Relaxed surfaces of ZrTe (P4/nmm)

Miller indices refer to the conventional cell with roughly a = 3.8 Å, c = 7.2 Å. A slab's termination, or an adsorbate's site, needn't be the most stable one. Unless it was free, the lattice is the bulk crystal's, which may come from another functional.

A (001) slab (4 Te and 4 Zr atoms), relaxed in r2SCAN:
8
Lattice="3.7944 0 0 0 3.7944 0 0 0 26.5957" pbc="T T F"
Te 2.846 2.846 7.474
Zr 0.949 0.949 8.732
Zr 2.846 2.846 10.518
Te 0.949 0.949 11.768
Te 2.846 2.846 14.828
Zr 0.949 0.949 16.078
Zr 2.846 2.846 17.863
Te 0.949 0.949 19.122
